Relaxed structures from a DFT study of InP (F-43m); in uniaxial strain normal to (110)

They can include metastable forms, forms that only their symmetry keeps from distorting, and reference structures, such as a clean host or a free molecule. Many lattices were held, and may come from another functional.

The crystal (InP), relaxed in r2SCAN with its uniaxial tensile strain held at 1.2% and no other strain:
{"group": "Imm2", "cell": {"a": 4.176, "b": 4.227, "c": 5.906}, "sites": [["In", "2a", 0, 0, 0.9991], ["P", "2b", 0, 0.5, 0.7509]]}

The crystal (InP), relaxed in r2SCAN with its uniaxial tensile strain held at 3% and no other strain:
{"group": "Imm2", "cell": {"a": 4.176, "b": 4.302, "c": 5.906}, "sites": [["In", "2a", 0, 0, 0.9977], ["P", "2b", 0, 0.5, 0.7523]]}

The crystal (InP), relaxed in r2SCAN with its uniaxial tensile strain held at 6% and no other strain:
{"group": "Imm2", "cell": {"a": 4.176, "b": 4.427, "c": 5.906}, "sites": [["In", "2a", 0, 0, 0.9959], ["P", "2b", 0, 0.5, 0.7541]]}

The crystal (InP), relaxed in r2SCAN with its uniaxial tensile strain held at 9% and no other strain:
{"group": "Imm2", "cell": {"a": 4.176, "b": 4.552, "c": 5.906}, "sites": [["In", "2b", 0, 0.5, 0.9946], ["P", "2a", 0, 0, 0.7554]]}

The crystal (InP), relaxed in r2SCAN with its uniaxial tensile strain held at 12% and no other strain:
{"group": "Imm2", "cell": {"a": 4.176, "b": 4.678, "c": 5.906}, "sites": [["In", "2b", 0, 0.5, 0.9939], ["P", "2a", 0, 0, 0.7561]]}

The crystal (InP), relaxed in r2SCAN with its uniaxial tensile strain held at 15% and no other strain:
{"group": "Imm2", "cell": {"a": 4.176, "b": 4.803, "c": 5.906}, "sites": [["In", "2a", 0, 0, 0.993], ["P", "2b", 0, 0.5, 0.757]]}

The crystal (InP), relaxed in r2SCAN with its uniaxial tensile strain held at 18% and no other strain:
{"group": "Imm2", "cell": {"a": 4.176, "b": 4.928, "c": 5.906}, "sites": [["In", "2b", 0, 0.5, 0.9933], ["P", "2a", 0, 0, 0.7567]]}

The crystal (InP), relaxed in r2SCAN with its uniaxial tensile strain held at 21% and no other strain:
{"group": "Imm2", "cell": {"a": 4.176, "b": 5.053, "c": 5.906}, "sites": [["In", "2b", 0, 0.5, 0.9936], ["P", "2a", 0, 0, 0.7564]]}

The crystal (InP), relaxed in r2SCAN with its uniaxial tensile strain held at 27% and no other strain:
{"group": "Imm2", "cell": {"a": 4.176, "b": 5.304, "c": 5.906}, "sites": [["In", "2a", 0, 0, 0.9957], ["P", "2b", 0, 0.5, 0.7543]]}

The crystal (InP), relaxed in r2SCAN with its uniaxial tensile strain held at 30% and no other strain:
{"group": "Imm2", "cell": {"a": 4.176, "b": 5.429, "c": 5.906}, "sites": [["In", "2b", 0, 0.5, 0.9971], ["P", "2a", 0, 0, 0.7529]]}

The crystal (InP), relaxed in r2SCAN with its uniaxial tensile strain held at 24% and no other strain:
{"group": "Imm2", "cell": {"a": 4.176, "b": 5.179, "c": 5.906}, "sites": [["In", "2a", 0, 0, 0.9946], ["P", "2b", 0, 0.5, 0.7554]]}

The crystal (InP), relaxed in PBEsol with its uniaxial tensile strain held at 1.2% and no other strain:
{"group": "Imm2", "cell": {"a": 4.157, "b": 4.207, "c": 5.879}, "sites": [["In", "2a", 0, 0, 0.999], ["P", "2b", 0, 0.5, 0.751]]}

The crystal (InP), relaxed in PBEsol with its uniaxial tensile strain held at 3% and no other strain:
{"group": "Imm2", "cell": {"a": 4.157, "b": 4.282, "c": 5.879}, "sites": [["In", "2b", 0, 0.5, 0.9976], ["P", "2a", 0, 0, 0.7524]]}

The crystal (InP), relaxed in PBEsol with its uniaxial tensile strain held at 6% and no other strain:
{"group": "Imm2", "cell": {"a": 4.157, "b": 4.406, "c": 5.879}, "sites": [["In", "2b", 0, 0.5, 0.9957], ["P", "2a", 0, 0, 0.7543]]}

The crystal (InP), relaxed in PBEsol with its uniaxial tensile strain held at 9% and no other strain:
{"group": "Imm2", "cell": {"a": 4.157, "b": 4.531, "c": 5.879}, "sites": [["In", "2b", 0, 0.5, 0.9943], ["P", "2a", 0, 0, 0.7557]]}

The crystal (InP), relaxed in PBEsol with its uniaxial tensile strain held at 12% and no other strain:
{"group": "Imm2", "cell": {"a": 4.157, "b": 4.656, "c": 5.879}, "sites": [["In", "2a", 0, 0, 0.9934], ["P", "2b", 0, 0.5, 0.7566]]}

The crystal (InP), relaxed in PBEsol with its uniaxial tensile strain held at 15% and no other strain:
{"group": "Imm2", "cell": {"a": 4.157, "b": 4.78, "c": 5.879}, "sites": [["In", "2a", 0, 0, 0.9929], ["P", "2b", 0, 0.5, 0.7571]]}

The crystal (InP), relaxed in PBEsol with its uniaxial tensile strain held at 18% and no other strain:
{"group": "Imm2", "cell": {"a": 4.157, "b": 4.905, "c": 5.879}, "sites": [["In", "2a", 0, 0, 0.9923], ["P", "2b", 0, 0.5, 0.7577]]}

The crystal (InP), relaxed in PBEsol with its uniaxial tensile strain held at 21% and no other strain:
{"group": "Imm2", "cell": {"a": 4.157, "b": 5.03, "c": 5.879}, "sites": [["In", "2a", 0, 0, 0.9924], ["P", "2b", 0, 0.5, 0.7576]]}

The crystal (InP), relaxed in PBEsol with its uniaxial tensile strain held at 30% and no other strain:
{"group": "Imm2", "cell": {"a": 4.157, "b": 5.404, "c": 5.879}, "sites": [["In", "2b", 0, 0.5, 0.9956], ["P", "2a", 0, 0, 0.7544]]}

The crystal (InP), relaxed in PBEsol with its uniaxial tensile strain held at 24% and no other strain:
{"group": "Imm2", "cell": {"a": 4.157, "b": 5.155, "c": 5.879}, "sites": [["In", "2a", 0, 0, 0.9936], ["P", "2b", 0, 0.5, 0.7564]]}

The crystal (InP), relaxed in PBEsol with its uniaxial tensile strain held at 27% and no other strain:
{"group": "Imm2", "cell": {"a": 4.157, "b": 5.279, "c": 5.879}, "sites": [["In", "2a", 0, 0, 0.9945], ["P", "2b", 0, 0.5, 0.7555]]}

The crystal (InP), relaxed in PBEsol with its uniaxial tensile strain held at 33% and no other strain:
{"group": "Imm2", "cell": {"a": 4.157, "b": 5.529, "c": 5.879}, "sites": [["In", "2b", 0, 0.5, 0.997], ["P", "2a", 0, 0, 0.753]]}

The crystal (InP), relaxed in RPBE with its uniaxial tensile strain held at 1.2% and no other strain:
{"group": "Imm2", "cell": {"a": 4.254, "b": 4.305, "c": 6.017}, "sites": [["In", "2a", 0, 0, 0.9991], ["P", "2b", 0, 0.5, 0.7509]]}

The crystal (InP), relaxed in RPBE with its uniaxial tensile strain held at 3% and no other strain:
{"group": "Imm2", "cell": {"a": 4.254, "b": 4.382, "c": 6.017}, "sites": [["In", "2a", 0, 0, 0.998], ["P", "2b", 0, 0.5, 0.752]]}

The crystal (InP), relaxed in RPBE with its uniaxial tensile strain held at 6% and no other strain:
{"group": "Imm2", "cell": {"a": 4.254, "b": 4.51, "c": 6.017}, "sites": [["In", "2b", 0, 0.5, 0.9964], ["P", "2a", 0, 0, 0.7536]]}

The crystal (InP), relaxed in RPBE with its uniaxial tensile strain held at 9% and no other strain:
{"group": "Imm2", "cell": {"a": 4.254, "b": 4.637, "c": 6.017}, "sites": [["In", "2b", 0, 0.5, 0.9954], ["P", "2a", 0, 0, 0.7546]]}

The crystal (InP), relaxed in RPBE with its uniaxial tensile strain held at 12% and no other strain:
{"group": "Imm2", "cell": {"a": 4.254, "b": 4.765, "c": 6.017}, "sites": [["In", "2b", 0, 0.5, 0.9949], ["P", "2a", 0, 0, 0.7551]]}

The crystal (InP), relaxed in RPBE with its uniaxial tensile strain held at 15% and no other strain:
{"group": "Imm2", "cell": {"a": 4.254, "b": 4.892, "c": 6.017}, "sites": [["In", "2b", 0, 0.5, 0.9943], ["P", "2a", 0, 0, 0.7557]]}

The crystal (InP), relaxed in RPBE with its uniaxial tensile strain held at 18% and no other strain:
{"group": "Imm2", "cell": {"a": 4.254, "b": 5.02, "c": 6.017}, "sites": [["In", "2a", 0, 0, 0.9948], ["P", "2b", 0, 0.5, 0.7552]]}

The crystal (InP), relaxed in RPBE with its uniaxial tensile strain held at 21% and no other strain:
{"group": "Imm2", "cell": {"a": 4.254, "b": 5.148, "c": 6.017}, "sites": [["In", "2a", 0, 0, 0.9953], ["P", "2b", 0, 0.5, 0.7547]]}

The crystal (InP), relaxed in RPBE with its uniaxial tensile strain held at 27% and no other strain:
{"group": "Imm2", "cell": {"a": 4.254, "b": 5.403, "c": 6.017}, "sites": [["In", "2b", 0, 0.5, 0.9977], ["P", "2a", 0, 0, 0.7523]]}

The crystal (InP), relaxed in RPBE with its uniaxial tensile strain held at 30% and no other strain:
{"group": "Imm2", "cell": {"a": 4.254, "b": 5.531, "c": 6.017}, "sites": [["In", "2b", 0, 0.5, 0.9993], ["P", "2a", 0, 0, 0.7507]]}

The crystal (InP), relaxed in RPBE with its uniaxial tensile strain held at 24% and no other strain:
{"group": "Imm2", "cell": {"a": 4.254, "b": 5.275, "c": 6.017}, "sites": [["In", "2a", 0, 0, 0.9965], ["P", "2b", 0, 0.5, 0.7535]]}
